Relaxed structures from a DFT study of the gas-phase reaction SiCl3(CH2CH2CH3) + HOSiH2OSiH2OH → SiCl2(CH2CH2CH3)(OSiH2OSiH2OH) + HCl; second reactant: a molecular model of a pair of neighbouring silanols, surface modeled: silica

They can include metastable forms and fragments. Learned potentials proposed many of the starting structures.

A free molecule (3 C, 2 Cl, 12 H, 3 O and 3 Si atoms, singlet), relaxed in ωB97X-D3(BJ):
23
pbc="F F F"
C -0.118 -0.36 -3.682
H -1.198 -0.275 -3.479
H 0.104 -1.426 -3.856
H 0.094 0.184 -4.616
C 0.704 0.19 -2.518
H 0.489 1.264 -2.388
H 1.778 0.124 -2.758
C 0.428 -0.545 -1.2
H 0.661 -1.621 -1.297
H -0.638 -0.478 -0.923
Si 1.388 0.077 0.24
Cl 1.002 2.082 0.556
Cl 3.396 -0.057 -0.112
O 1.045 -0.727 1.599
Si 0.727 -0.446 3.186
H 1.703 0.526 3.723
H 0.808 -1.751 3.875
O -0.768 0.175 3.357
Si -2.204 0.342 2.589
H -2.939 -0.941 2.59
H -2.939 1.406 3.311
O -2.003 0.722 1.002
H -1.519 1.531 0.8

The reactants' complex (3 C, 3 Cl, 13 H, 3 O and 3 Si atoms, singlet), relaxed in ωB97X-D3(BJ):
25
pbc="F F F"
C 2.248 -2.625 -1.28
H 3.335 -2.587 -1.456
H 1.95 -3.685 -1.23
H 1.748 -2.177 -2.154
C 1.869 -1.886 0.003
H 2.408 -2.326 0.86
H 2.204 -0.837 -0.063
C 0.358 -1.918 0.271
H -0.003 -2.957 0.372
H -0.204 -1.459 -0.559
Si -0.14 -1.027 1.798
Cl 0.526 0.903 1.821
Cl 0.606 -1.94 3.458
Cl -2.176 -0.96 2
O -1.418 0.515 -1.161
H -2.279 0.752 -0.794
Si -0.458 1.769 -1.628
H 0.93 1.258 -1.585
H -0.806 2.225 -2.995
O -0.629 3.043 -0.618
Si -1.643 3.504 0.58
H -2.462 4.636 0.1
H -0.834 3.867 1.766
O -2.709 2.296 0.938
H -2.419 1.614 1.557
